Relaxed crystal structures

LiAlO2 (C2/c), relaxed in r2SCAN:
{"group": "C2/c", "cell": {"a": 8.186, "b": 11.005, "c": 5.007, "beta": 146.39}, "sites": [["Al", "4e", 0, 0.0575, 0.25], ["Al", "4e", 0, 0.3165, 0.25], ["Li", "4e", 0, 0.5695, 0.25], ["Li", "4e", 0, 0.8061, 0.25], ["O", "8f", 0.2324, 0.0617, 0.251], ["O", "8f", 0.2489, 0.3136, 0.2852]]}
